Relaxed structures: amorphous Hf74Al18La8 oxide

A learned potential made each cell by melting and quenching, and DFT then relaxed it at 0 K.

A cell of the glass, with its volume free (Al7Hf26La3O67), relaxed in r2SCAN+rVV10:
103
Lattice="10.922 0 0 0 10.922 0 0 0 10.922" pbc="T T T"
O 9.832 6.977 0
O 0.561 2.648 0.119
O 1.062 9.376 0.058
O 7.415 10.866 0.146
O 4.459 5.888 0.587
O 5.625 3.325 0.696
Al 10.006 3.325 0.978
La 3.167 8.164 1.023
Hf 6.138 6.966 1.33
O 4.02 10.382 1.397
La 2.528 3.83 1.551
O 10.365 0.078 1.672
Hf 8.372 10.285 1.706
O 8.861 2.366 1.804
La 0.199 7.005 1.885
O 7.451 8.491 1.882
O 0.014 4.518 1.965
Al 5.429 3.018 2.375
O 4.02 2.013 2.524
O 2.304 5.946 2.554
O 7.389 6.076 2.685
Al 3.541 0.346 2.829
O 4.702 7.479 2.788
O 1.502 8.784 2.76
O 9.687 8.927 2.913
O 1.768 0.681 3.1
O 4.917 4.589 3.207
O 7.716 0.204 3.375
O 6.823 2.949 3.369
Hf 0.319 10.113 3.477
Hf 8.656 2.051 3.736
O 10.662 2.564 3.683
O 9.968 6.403 3.703
Hf 8.212 7.73 3.715
Hf 3.734 6.1 3.993
Al 1.295 1.993 4.118
O 2.14 3.539 4.074
Hf 10.609 4.561 4.088
Hf 6.838 4.828 4.17
O 3.946 10.286 4.179
O 6.659 8.944 4.449
O 8.765 3.982 4.655
O 9.808 0.487 4.824
O 2.852 7.686 4.997
O 7.836 6.325 5.226
O 5.346 6.689 5.225
Hf 4.8 8.9 5.175
Hf 7.714 10.561 5.418
O 8.807 8.799 5.522
O 0.723 9.823 5.562
O 7.61 1.727 5.676
O 1.375 1.704 5.842
O 0.549 4.52 5.918
O 3.62 5.053 5.906
O 6.296 4.136 5.982
Hf 2.415 3.517 6.183
Hf 1.345 7.995 6.233
O 5.789 10.574 6.178
O 10.528 7.012 6.288
Hf 10.714 0.555 6.672
Hf 8.5 7.315 6.776
Hf 7.809 3.248 7.045
Hf 5.335 5.608 6.993
Al 10.861 5.538 7.235
O 4.015 8.649 7.248
O 9.775 2.492 7.3
O 4.003 2.613 7.283
O 8.943 10.701 7.302
O 8.951 5.162 7.537
O 1.693 6.344 7.455
O 3.232 0.315 7.726
Hf 5.299 0.951 7.664
O 6.58 7.241 7.671
O 1.657 3.538 8.129
O 1.257 8.975 8.074
Al 2.877 9.637 8.2
O 7.089 1.776 8.268
O 6.452 4.428 8.435
O 0.771 1.134 8.617
O 9.299 7.556 8.609
O 4.25 6.046 8.719
O 6.312 10.145 8.652
Hf 5.414 8.427 8.888
Hf 2.747 1.959 8.955
O 0.063 5.149 8.991
Hf 10.615 3.009 9.069
Hf 2.285 5.488 9.142
Hf 8.151 0.196 9.256
O 4.66 1.245 9.622
Hf 8.777 5.795 9.683
Hf 0.022 8.255 9.691
O 3.676 9.453 9.743
O 9.527 1.491 9.939
O 9.807 9.923 9.881
O 3.258 3.836 10.068
Hf 5.356 4.609 10.216
O 9.276 4.013 10.415
O 1.662 6.85 10.41
Al 3.949 0.055 10.711
O 2.358 0.855 10.657
O 7.023 5.868 10.681
Hf 0.282 0.379 10.765
O 5.582 8.234 10.812

A cell of the glass, with its volume free (Al6Hf26La2O64), relaxed in r2SCAN+rVV10:
98
Lattice="10.8167 0 0 0 10.8167 0 0 0 10.8167" pbc="T T T"
O 2.027 5.977 0.073
Hf 4.151 10.06 0.132
O 7.56 10.439 0.09
Hf 10.328 1.52 0.246
O 3.121 2.287 0.415
O 5.868 3.469 0.387
Hf 2.023 4.078 0.603
Hf 9.038 8.912 0.613
O 0.22 3.358 0.918
O 8.491 5.033 0.891
O 3.842 7.883 0.893
O 5.279 0.652 0.995
O 7.424 7.737 1.057
Al 1.859 8.619 1.223
O 0.067 8.764 1.433
O 8.757 1.975 1.476
Hf 4.748 2.517 1.67
O 5.594 6.062 1.735
O 2.784 10.133 1.665
Hf 7.211 0.481 1.907
O 0.548 0.761 2.007
O 3.479 4.319 2.211
Hf 9.546 3.959 2.294
O 8.79 10.012 2.29
Hf 7.574 6.3 2.512
Hf 3.751 6.555 2.541
O 1.857 7.381 2.514
Al 2.186 0.573 2.743
O 9.631 6.109 2.823
O 6.33 2.04 2.863
O 7.504 4.447 3.109
O 6.222 10.059 3.133
O 3.239 1.908 3.223
Hf 10.578 9.976 3.277
O 0.545 4.352 3.386
O 4.576 7.79 3.727
Hf 0.545 6.507 3.838
O 9.219 2.906 3.993
O 1.736 10.282 4.094
Hf 3.24 3.691 4.343
O 2.724 5.695 4.266
O 7.345 7.272 4.293
O 10.165 8.21 4.329
O 9.81 0.326 4.547
Hf 7.139 3.045 4.489
Hf 5.922 8.934 4.615
O 5.192 3.628 4.806
Hf 10.618 3.546 5.268
Al 8.683 7.943 5.308
O 1.721 2.976 5.531
O 10.724 5.596 5.548
O 1.722 7.639 5.516
O 7.003 1.319 5.568
O 7.753 9.409 5.556
Hf 2.469 9.465 5.873
Al 2.905 6.36 6
O 4.524 9.813 5.958
Hf 8.717 0.336 6.134
O 7.883 4.103 6.127
O 4.459 7.103 6.304
O 9.775 2.074 6.446
O 3.518 4.629 6.354
O 9.072 7.272 6.876
La 5.81 5.18 7.005
O 1.352 10.558 7.003
O 0.017 4.005 7.433
La 5.492 1.305 7.46
Hf 2.088 3.761 7.488
Hf 10.59 6.155 7.515
O 6.62 7.296 7.512
O 1.921 5.911 7.651
O 9.622 10.069 7.676
Hf 8.784 3.169 7.81
Hf 4.977 8.449 7.818
O 3.374 2.287 7.88
O 2.934 8.653 7.852
O 6.313 10.04 7.9
O 7.936 1.211 8.039
O 6.731 3.458 8.422
Al 8.02 6.892 8.498
O 8.997 5.354 8.555
O 0.419 7.767 8.654
Hf 0.617 9.932 8.723
Hf 8.001 10.213 8.963
O 4.359 6.752 9.119
Hf 2.365 7.199 9.294
O 3.836 0.349 9.392
Al 2.716 1.761 9.518
O 1.991 3.595 9.493
O 8.477 8.26 9.501
O 1.085 1.009 9.627
O 6.833 5.935 9.673
O 9.129 2.806 9.808
O 5.467 8.918 9.937
O 9.924 10.424 10.22
Hf 7.472 4.089 10.305
O 2.013 9.007 10.279
Hf 5.651 7.117 10.805

A cell of the glass, with its volume free (Al6Hf26La4O67), relaxed in r2SCAN+rVV10:
103
Lattice="10.8721 0 0 0 10.8721 0 0 0 10.8721" pbc="T T T"
O 10.775 3.677 0.031
Hf 6.651 1.243 0.194
Hf 10.535 1.742 0.232
O 5.82 5.604 0.339
O 1.579 1.155 0.409
O 4.282 8.103 0.447
O 8.391 5.757 0.505
O 6.148 10.148 0.458
La 2.852 3.36 0.633
O 4.641 1.372 0.917
O 1.079 7.964 0.873
Hf 10.367 5.375 1.14
Hf 7.052 4.274 1.368
Hf 2.661 6.841 1.448
Hf 4.247 10.255 1.409
Hf 5.87 7.275 1.565
O 5.128 3.689 1.67
O 1.429 5.273 1.828
O 10.103 1.121 2.137
O 7.199 2.071 2.066
O 9.078 4.044 2.212
La 0.212 9.696 2.346
O 7.44 8.306 2.473
O 2.555 10.134 2.485
O 4.316 6.274 2.564
O 10.001 6.636 2.758
O 4.844 8.765 2.831
Hf 4.916 2.203 2.932
O 6.77 5.728 2.852
Al 8.554 1.313 2.987
O 5.384 0.243 3.052
O 2.969 2.511 3.117
O 2.18 7.575 3.38
O 8.203 10.631 3.613
Hf 8.23 6.891 3.714
Al 9.401 3.918 3.898
Hf 6.515 9.647 3.912
Hf 3.056 9.146 4.223
O 0.235 3.849 4.277
O 8.699 2.386 4.447
O 5.446 3.515 4.357
Hf 4.721 5.565 4.44
O 0.899 9.587 4.528
O 2.931 4.767 4.64
La 0.806 6.203 4.586
O 6.454 7.554 4.767
Hf 1.94 2.918 4.905
O 8.601 5.144 4.892
O 2.618 0.763 5.11
O 9.4 7.752 5.149
O 4.812 9.764 5.237
O 3.947 7.193 5.676
O 0.259 1.525 5.77
O 5.828 1.224 5.883
Al 5.657 3.112 6.06
O 5.834 5.056 6.197
O 7.319 9.591 6.154
Hf 0.975 10.573 6.246
Hf 9.403 2.221 6.342
O 2.627 9.264 6.356
Hf 3.939 0.475 6.525
Hf 5.574 8.216 6.498
O 4.063 2.62 6.771
O 1.746 3.677 6.753
O 0.97 6.711 6.813
Hf 7.811 5.19 6.868
Hf 8.929 8.292 6.933
O 7.123 3.084 7.149
O 9.565 3.915 7.2
O 10.299 9.787 7.268
Hf 6.839 0.39 7.434
O 7.149 7.28 7.402
Hf 2.588 7.503 7.492
O 8.745 0.904 7.618
O 9.299 6.369 7.726
O 5.108 10.058 7.74
O 2.292 0.433 7.801
Al 3.218 3.731 7.922
O 3.105 5.596 8.086
O 4.619 7.667 8.4
La 0.513 4.741 8.471
O 7.175 5.098 8.83
Al 6.514 3.338 8.925
O 4.835 3.947 8.95
O 7.372 9.912 8.891
O 6.15 1.496 9.049
O 1.628 8.578 9.009
O 10.863 1.075 9.18
Hf 9.372 10.48 9.213
O 2.235 3.273 9.312
O 9.439 8.405 9.274
Hf 4.734 5.877 9.541
Hf 8.284 6.672 9.622
Hf 5.455 9.214 9.652
Hf 1.791 10.761 9.669
Al 0.274 8.121 10.131
O 10.562 6.383 10.197
O 3.673 10.288 10.221
O 6.668 7.694 10.287
O 7.232 3.174 10.537
O 0.019 9.917 10.603
O 8.657 0.784 10.712
O 3.162 5.686 10.723

A cell of the glass, with its volume free (Al6Hf26La2O64), relaxed in r2SCAN+rVV10:
98
Lattice="10.593 0 0 0 10.593 0 0 0 10.593" pbc="T T T"
O 3.955 4.214 0.136
O 2.113 6.496 0.082
O 9.031 9.483 0.13
La 7.158 3.355 0.161
O 2.527 9.598 0.338
Hf 0.564 9.516 0.436
O 5.116 9.376 0.568
O 3.328 1.963 0.755
Hf 5.898 7.308 0.776
Hf 0.621 5.579 0.903
O 6.52 5.439 1.125
O 10.15 7.496 1.089
Al 6.745 10.324 1.226
Hf 3.775 0.166 1.543
Al 3.353 3.473 1.729
O 7.138 8.596 1.704
O 2.083 4.675 2.204
O 5.594 0.59 2.343
O 8.11 0.289 2.385
O 0.294 2.36 2.365
O 0.015 9.922 2.405
O 4.909 7.12 2.513
Hf 8.975 8.545 2.617
O 7.652 3.647 2.656
O 4.513 4.405 2.719
Al 6.198 4.674 2.728
O 10.408 5.23 3.01
O 2.722 10.148 3.003
O 1.762 7.365 3.142
Hf 9.719 1.136 3.326
Hf 3.348 6.121 3.274
O 8.203 6.764 3.292
O 2.942 2.551 3.356
Hf 1.134 3.475 3.791
Hf 8.547 4.836 4.148
Hf 6.296 7.454 4.147
Al 0.476 6.478 4.191
O 7.682 9.091 4.193
Hf 6.467 0.323 4.253
O 6.522 5.384 4.285
O 10.276 8.132 4.268
O 5.122 9.206 4.261
Hf 1.443 9.314 4.252
O 9.795 3.054 4.551
O 0.438 0.488 4.729
O 5.7 2.129 4.738
O 1.901 5.355 4.8
O 4.313 6.676 4.94
O 8.361 0.926 5.033
Hf 3.753 2.207 5.221
O 9.924 5.811 5.483
O 3.11 0.194 5.664
O 1.721 2.537 5.695
O 2.401 8.197 5.713
O 4.262 4.131 5.886
O 7.862 4.027 5.997
O 6.512 7.741 6.147
Hf 4.341 9.002 6.114
La 8.74 9.162 6.225
O 5.904 10.511 6.205
Hf 9.016 2.388 6.364
Hf 3.162 5.749 6.483
O 0.445 9.472 6.533
Hf 1.423 0.726 6.746
Hf 6.014 3.553 6.908
O 4.54 1.995 7.227
O 7.368 1.99 7.439
O 1.292 6.543 7.421
O 4.149 7.247 7.408
Hf 10.105 5.665 7.482
Al 1.384 8.349 7.485
O 10.221 3.696 7.619
O 10.075 1.129 7.658
O 8.756 7.155 7.74
O 6.253 5.208 7.948
O 2.607 9.552 7.95
Hf 6.172 7.139 8.019
Hf 5.972 0.616 8.15
O 5.396 9.176 8.175
O 7.861 10.011 8.168
O 3.234 4.694 8.317
O 2.015 1.883 8.381
O 5.718 2.858 9.071
O 0.341 8.529 9.113
Hf 0.345 2.627 9.27
Hf 3.727 2.617 9.295
O 4.311 0.555 9.426
Hf 8.856 0.488 9.481
Hf 3.851 9.119 9.458
O 9.897 5.734 9.719
Hf 9.172 7.616 9.735
Al 3.382 5.618 9.833
O 4.545 7.039 9.85
O 7.172 7.452 9.781
O 9.003 2.515 9.864
O 0.245 0.698 10.212
O 7.01 0.75 10.35
O 1.108 3.909 10.463

A cell of the glass, with its volume free (Al7Hf26La3O67), relaxed in r2SCAN+rVV10:
103
Lattice="10.6983 0 0 0 10.6983 0 0 0 10.6983" pbc="T T T"
O 7.027 2.853 0.188
O 9.635 5.011 0.591
O 3.651 10.136 0.559
O 1.74 3.337 0.735
O 7.758 0.24 0.832
O 10.414 8.488 0.783
Hf 1.03 10.374 0.817
O 4.451 1.989 0.873
O 9.547 2.352 1.329
O 1.018 6.415 1.262
O 3.581 7.499 1.301
Hf 5.514 10.611 1.458
Al 2.813 2.216 1.649
O 6.907 5.167 1.576
Hf 0.499 4.524 1.83
Al 8.526 5.746 1.777
Hf 5.969 3.354 1.917
Hf 5.416 6.727 1.993
O 10.083 10.53 1.993
O 8.468 7.495 2.11
O 4.627 4.826 2.207
O 1.848 0.914 2.373
O 6.073 8.859 2.385
O 1.55 9.07 2.365
Hf 8.642 1.069 2.566
O 6.472 1.43 2.7
Hf 2.296 7.156 2.831
Hf 10.022 8.645 2.788
O 2.179 5.143 2.875
O 3.671 2.808 3.118
O 9.48 5.061 3.098
O 4.158 10.613 3.173
Al 2.408 10.158 3.544
O 0.676 3.595 3.727
O 4.1 6.76 3.71
O 8.374 9.885 3.699
O 6.532 6.536 3.772
O 0.278 7.097 3.85
O 9.927 1.408 4.115
Hf 3.674 4.727 4.105
O 6.396 3.564 4.159
Hf 6.918 8.46 4.303
Hf 4.218 1.428 4.477
O 0.177 9.653 4.497
O 2.624 8.618 4.597
Hf 0.919 2.071 4.93
Hf 10.459 5.133 4.883
O 2.425 0.653 4.986
O 8.434 7.18 5.123
O 2.172 6.095 5.255
Hf 7.001 5.352 5.375
Al 6.795 2.44 5.545
Hf 9.339 10.593 5.528
O 3.505 3.129 5.612
Hf 0.897 8.061 5.574
O 5.353 8.542 5.571
O 5.704 1.068 5.69
O 8.784 4.338 5.716
O 4.912 5.464 5.758
O 8.28 1.658 5.974
Hf 3.841 7.256 6.07
O 7.781 9.405 6.122
O 0.458 3.609 6.244
O 0.015 1.11 6.557
O 10.534 6.48 6.576
O 6.396 3.622 6.783
O 10.245 9.146 6.879
Hf 8.72 7.721 7.066
Hf 9.503 2.834 7.242
O 7.22 6.289 7.161
O 2.13 8.003 7.169
Hf 4.239 3.799 7.43
O 3.205 5.461 7.544
La 5.894 10.102 7.591
Hf 1.442 6.104 8.059
O 4.708 7.826 8.174
La 1.128 10.479 8.224
O 3.501 10.341 8.377
O 8.042 1.649 8.515
O 5.25 2.061 8.461
O 7.474 8.513 8.499
O 8.679 4.176 8.569
O 2.87 2.819 8.67
Hf 6.257 6.639 8.939
O 10.564 2.218 9.004
Hf 6.817 3.264 8.973
O 5.456 4.787 8.959
O 0.617 4.621 9.158
O 10.39 7.01 9.164
Al 1.368 2.997 9.642
Al 9.528 5.411 9.588
Hf 3.938 1.069 9.699
O 2.366 6.831 9.68
O 7.982 6.344 9.916
O 5.69 10.476 10.032
O 10.096 10.539 9.992
Hf 3.719 8.377 10.075
O 1.677 9.047 10.083
O 1.898 1.142 10.269
Hf 9.012 1.48 10.276
Al 0.837 7.461 10.534
O 5.648 7.507 10.689
La 8.232 8.749 10.67

A cell of the glass, with its volume free (Al6Hf26La2O64), relaxed in r2SCAN+rVV10:
98
Lattice="10.5194 0 0 0 10.5194 0 0 0 10.5194" pbc="T T T"
O 8.489 7.754 0.035
Hf 8.147 9.841 0.14
O 7.807 1.369 0.261
O 6.091 8.979 0.261
Hf 6.508 6.69 0.37
O 2.066 0.025 0.632
O 0.328 1.902 0.81
Hf 3.993 4.103 0.76
La 2.117 7.918 0.755
Al 9.521 5.079 0.931
Al 9.151 2.224 1.158
O 4.803 0.476 1.507
O 7.923 5.671 1.464
O 5.49 4.986 1.669
O 2.869 5.576 1.826
O 0.063 6.141 1.958
O 7.63 9.517 2.218
O 3.677 2.77 2.273
O 9.127 3.651 2.261
O 0.526 8.973 2.34
Hf 5.551 9.265 2.254
Hf 0.818 0.392 2.367
O 9.286 0.856 2.358
O 6.024 7.294 2.378
O 3.668 8.487 2.513
O 6.547 2.39 2.712
Al 4.944 1.59 2.939
Hf 7.073 4.348 2.861
O 1.204 3.796 3.012
Al 1.401 5.569 2.968
Hf 4.321 6.359 3.19
La 9.04 7.735 3.281
O 2.644 0.52 3.444
Hf 7.737 0.644 3.71
O 5.697 0.066 3.809
O 2.243 6.932 3.832
Hf 2.486 2.583 4.019
O 5.706 5.139 4.147
O 8.421 5.25 4.145
O 0.527 1.773 4.176
Hf 9.972 3.673 4.177
Hf 2.685 8.947 4.449
O 8.491 2.321 4.495
O 3.191 4.642 4.545
O 4.513 2.191 4.7
O 0.406 5.462 4.659
O 8.599 9.661 4.664
O 4.496 7.639 4.807
O 0.897 9.725 4.935
O 7.433 7.429 5.57
Hf 4.88 4.073 5.757
Hf 1.945 5.818 5.859
O 6.955 0.97 6.009
O 6.834 3.658 5.958
Hf 0.685 0.781 6.066
O 2.016 2.427 6.087
Hf 7.807 5.483 6.092
Al 5.665 7.579 6.106
O 3.44 10.026 6.097
O 1.993 7.743 6.209
Al 8.125 2.37 6.301
O 9.393 3.809 6.257
Hf 4.992 0.81 6.42
O 9.342 0.885 6.682
O 5.827 5.821 6.717
O 6.026 9.252 6.696
Hf 8.129 9.638 6.658
O 3.512 5.034 7.017
O 4.419 2.659 7.229
O 9.563 8.498 7.332
O 1.053 4.862 7.453
O 4.29 7.694 7.63
O 1.41 0.004 7.845
O 8.844 5.917 7.767
Hf 2.476 8.819 7.804
Hf 2.466 3.344 7.955
O 8.001 2.814 8.074
Hf 9.78 4.14 8.359
O 5.125 0.53 8.492
O 0.493 2.544 8.466
Hf 4.735 5.872 8.591
O 7.531 9.817 8.731
Hf 5.595 8.979 8.762
O 6.482 7.17 8.871
Hf 9.728 7.404 8.958
O 1.245 7.814 9.049
O 3.294 4.552 9.442
O 2.653 1.97 9.485
O 3.606 9.316 9.503
Hf 0.83 0.891 9.667
Hf 6.954 2.909 9.703
O 6.206 4.814 9.668
O 10.258 5.568 9.867
O 10.031 9.928 10.05
Hf 3.982 0.744 10.237
O 5.083 2.53 10.427
O 8.815 3.638 10.378
O 4.432 6.743 10.417
